Relaxed surfaces of Li4CrO5 (P-1)

Miller indices refer to the conventional cell with roughly a = 5.0 Å, b = 7.6 Å, c = 5.0 Å, alpha = 102.6°, beta = 99.6°, gamma = 109.1°. A slab's termination, or an adsorbate's site, needn't be the most stable one. Unless it was free, the lattice is the bulk crystal's, which may come from another functional.

A (11-1) slab (8 Cr, 32 Li and 40 O atoms), relaxed in r2SCAN+rVV10:
80
Lattice="6.232 0 0 0.0313 7.9434 0 0 0 27.0043" pbc="T T F"
O 1.813 0.972 7.236
O 2.199 4.906 7.186
Li 1.98 7.036 7.213
Li 2.004 2.842 7.287
O 0.243 2.732 7.902
O 0.243 7.173 7.877
Li 0.189 4.905 7.961
Cr 0.366 0.969 8.216
O 4.861 0.986 8.517
Li 4.742 2.938 8.647
O 4.555 4.939 8.594
Cr 2.806 4.968 8.72
Li 4.775 6.951 8.69
O 2.87 6.714 8.982
Li 2.985 0.922 9.126
O 2.894 3.193 9.118
O 1.247 4.959 9.658
O 0.999 0.959 9.772
Li 1.111 3.036 9.826
Li 1.099 6.866 9.901
Li 5.392 5.023 10.471
Li 5.355 0.899 10.578
O 5.439 2.977 10.625
O 5.263 6.923 10.661
O 3.53 0.714 11.134
Li 3.423 3.038 11.125
O 3.587 5.193 11.243
Cr 3.689 6.912 11.527
Li 1.704 0.986 11.799
Li 1.724 4.955 11.775
O 1.915 6.938 11.773
O 1.545 2.972 11.885
Cr 5.991 3.003 12.2
O 6.122 4.737 12.474
Li 6.256 6.888 12.521
O 6.132 1.244 12.55
O 4.427 2.986 13.036
Li 4.321 1.067 13.141
O 4.239 6.952 13.095
Li 4.292 4.897 13.278
Li 2.382 3.037 13.726
O 2.436 0.981 13.909
Li 2.353 6.867 13.864
O 2.248 4.948 13.968
Li 0.419 1.045 14.483
O 0.553 3.197 14.531
O 0.543 6.689 14.454
Cr 0.683 4.931 14.805
O 5.13 4.961 15.119
O 4.759 0.996 15.231
Li 4.951 2.979 15.23
Li 4.971 6.948 15.205
Cr 2.986 1.021 15.478
O 3.088 2.741 15.761
Li 3.252 4.896 15.879
O 3.145 7.22 15.871
O 1.412 1.01 16.343
O 1.236 4.957 16.379
Li 1.32 7.035 16.426
Li 1.283 2.911 16.533
Li 5.576 1.068 17.104
Li 5.563 4.897 17.178
O 5.676 6.974 17.233
O 5.428 2.975 17.347
O 3.78 4.74 17.886
Li 3.69 7.012 17.878
O 3.805 1.22 18.023
Li 1.899 0.982 18.314
Cr 3.868 2.965 18.285
O 2.119 2.994 18.411
Li 1.933 4.996 18.357
O 1.814 6.947 18.487
Cr 0.077 6.965 18.788
Li 0.254 3.029 19.044
O 0.199 0.761 19.127
O 0.2 5.202 19.103
Li 4.671 5.092 19.718
Li 4.695 0.898 19.792
O 4.476 3.027 19.819
O 4.861 6.962 19.768

A (21-1) slab (10 Cr, 40 Li and 50 O atoms), relaxed in r2SCAN+rVV10:
100
Lattice="7.9435 0 0 -2.0247 9.8187 0 0 0 23.3274" pbc="T T F"
O 7.037 1.325 6.884
O 2.922 1.978 7.228
Li 4.719 1.962 7.198
Li 2.802 3.848 7.17
O 4.946 8.179 7.162
Li 2.928 0.118 7.303
Li 2.822 7.756 7.27
Li 1.083 1.913 7.378
Li 6.981 4.089 7.448
O 0.893 4.164 7.418
O 2.684 5.872 7.362
O -0.799 5.957 7.427
Li 5.043 6.009 7.446
O 0.968 7.632 7.435
O 4.972 3.956 7.508
O 2.939 9.755 7.469
Li -0.944 7.87 7.587
Cr 4.588 9.749 7.64
Cr 0.962 5.888 7.769
O -0.996 9.766 7.865
Li 3.001 2.092 9.131
Cr 4.971 3.945 9.182
O 6.812 0.055 9.292
O 4.966 5.743 9.439
O 0.964 1.809 9.514
O 4.972 2.191 9.491
O 6.73 3.943 9.48
Li 3.031 5.813 9.541
O 0.984 5.871 9.453
Cr 1.311 0.06 9.583
O 2.963 0.068 9.606
Li 0.912 3.836 9.583
O 3.259 3.939 9.613
Li -1.058 5.928 9.632
Li 0.921 7.851 9.572
O -1.028 8.058 9.628
Li 4.88 0.193 9.677
Li 5.031 7.773 9.679
O 2.949 7.855 9.68
Li 6.926 2.039 9.757
O 0.914 0.046 11.296
Cr 2.959 7.862 11.345
Li 0.96 1.989 11.534
Li 4.946 2.031 11.536
O 0.723 3.957 11.609
O 4.711 7.87 11.634
O 2.978 9.654 11.633
O 6.908 2.199 11.694
Li 3.031 3.939 11.664
O 5.175 3.982 11.693
O -1.009 5.735 11.657
Li 0.971 5.926 11.664
Li 4.943 5.926 11.664
O 2.952 6.117 11.671
Li -1.088 7.914 11.663
O 1.22 7.896 11.718
Li 3.007 0.045 11.793
Li 6.965 0.002 11.791
O 3.054 1.988 12.031
Cr 6.927 3.991 11.983
O 6.938 3.997 13.647
Li 4.855 4.08 13.648
Li 2.96 9.814 13.571
Li 7.031 1.84 13.65
O 1.005 1.965 13.721
Cr 2.656 1.974 13.744
O 2.971 3.794 13.7
Li 3.001 5.925 13.695
O -1.316 7.913 13.715
Li 1.031 8.017 13.744
O 3.004 0.225 13.813
Li 1.022 4.001 13.755
Li -1.088 6.039 13.787
O 3.157 7.91 13.847
O 4.915 9.661 13.836
O 0.959 5.982 13.875
O 4.921 6.109 13.889
O 5.099 1.979 14.035
Cr 4.915 7.908 14.145
Li -1.058 9.76 14.196
O 2.939 2.086 15.462
Cr 0.981 5.965 15.559
Cr 5.298 2.103 15.687
Li 2.887 3.983 15.74
O 4.914 7.896 15.819
Li 2.885 0.12 15.95
O 6.947 2.097 15.858
O 0.975 4.221 15.892
Li 4.843 5.843 15.881
O 2.742 5.896 15.901
O 1.05 7.688 15.91
Li 2.905 7.763 15.88
Li 1.04 1.916 16.024
O -0.741 5.98 15.965
O 1.045 0.056 16.099
Li 7.192 0.071 16.13
Li 7.064 4.096 16.058
O 4.94 3.673 16.165
Li -0.859 8.004 16.157
O 4.874 0.709 16.443

A (11-1) slab (12 Cr, 48 Li and 60 O atoms), relaxed in r2SCAN+rVV10 with the first 40 atoms held:
120
Lattice="6.232 0 0 0.0313 7.9434 0 0 0 33.618" pbc="T T F"
Li 2.388 3.038 13.754
O 2.436 0.985 13.933
Li 2.356 6.871 13.858
O 2.247 4.951 13.962
Li 0.423 1.029 14.48
O 0.558 3.197 14.528
O 0.543 6.694 14.453
Cr 0.672 4.932 14.803
O 5.127 4.963 15.096
O 4.759 0.983 15.215
Li 4.943 2.973 15.156
Li 4.959 6.944 15.156
Cr 2.982 1.013 15.508
O 3.096 2.748 15.783
Li 3.23 4.916 15.831
O 3.143 7.195 15.858
O 1.407 0.995 16.349
O 1.218 4.96 16.378
Li 1.329 7.018 16.453
Li 1.266 2.907 16.558
Li 5.599 1.05 17.06
Li 5.567 4.883 17.165
O 5.678 6.94 17.24
O 5.458 2.963 17.269
O 3.769 1.209 17.835
O 3.754 4.706 17.76
Li 3.666 6.985 17.787
Cr 3.883 2.944 18.11
O 2.106 2.974 18.403
Li 1.922 0.984 18.462
Li 1.938 4.956 18.462
O 1.769 6.938 18.522
Cr 6.224 6.968 18.815
O 0.075 0.76 19.09
Li 0.209 2.928 19.138
O 0.122 5.207 19.165
O 4.429 2.972 19.685
O 4.649 6.95 19.656
Li 4.54 5.029 19.76
Li 4.477 0.919 19.864
O 1.821 0.973 7.24
O 2.205 4.908 7.19
Li 1.987 7.036 7.217
Li 2.009 2.844 7.288
O 0.249 2.733 7.903
O 0.25 7.174 7.879
Li 0.195 4.907 7.962
Cr 0.372 0.97 8.218
O 4.866 0.988 8.518
O 4.561 4.94 8.597
Li 4.747 2.94 8.65
Cr 2.812 4.969 8.725
Li 4.781 6.952 8.691
O 2.876 6.715 8.987
Li 2.99 0.925 9.125
O 2.9 3.194 9.122
O 1.252 4.959 9.661
O 1.004 0.961 9.774
Li 1.116 3.038 9.827
Li 1.104 6.866 9.902
Li 5.397 5.023 10.474
Li 5.359 0.901 10.581
O 5.443 2.975 10.628
O 5.265 6.925 10.66
O 3.532 0.717 11.134
Li 3.428 3.034 11.132
O 3.589 5.194 11.242
Cr 3.691 6.916 11.523
Li 1.708 0.985 11.803
Li 1.731 4.956 11.791
O 1.918 6.941 11.773
O 1.549 2.97 11.891
Cr 6.001 3.001 12.2
O 6.122 4.737 12.468
Li 0.027 6.89 12.519
O 6.133 1.242 12.55
O 4.431 2.985 13.044
O 4.24 6.955 13.093
Li 4.32 1.066 13.155
Li 4.285 4.896 13.256
Li 2.612 7.004 20.362
Li 2.545 2.891 20.463
O 2.656 4.946 20.525
O 2.433 0.972 20.574
O 0.731 2.715 21.068
Li 0.637 5.01 21.099
O 0.774 7.164 21.15
Cr 0.864 0.956 21.417
O 5.316 0.987 21.727
Li 5.157 2.972 21.815
O 4.978 4.96 21.845
Li 5.166 6.945 21.827
Cr 3.205 4.984 22.095
O 3.308 6.707 22.376
Li 3.437 0.924 22.486
O 3.333 3.24 22.484
O 1.422 0.982 22.99
Li 1.506 3.056 23.037
O 1.631 4.975 22.958
Li 1.499 6.878 23.144
Li 5.792 5.034 23.716
Li 5.748 0.919 23.791
O 5.861 2.996 23.844
O 5.644 6.941 23.957
O 3.965 0.763 24.496
Li 3.875 3.032 24.493
O 4.02 5.186 24.631
Li 2.115 4.949 24.927
Cr 4.084 6.932 24.893
Li 2.117 1.017 24.968
O 2.335 6.96 25.021
O 1.999 2.969 25.1
Cr 0.261 2.987 25.4
O 0.384 1.224 25.715
O 0.414 4.726 25.739
Li 0.469 6.993 25.656
Li 4.856 1.113 26.33
O 5.044 2.984 26.378
Li 4.909 4.864 26.401
O 4.691 6.992 26.428
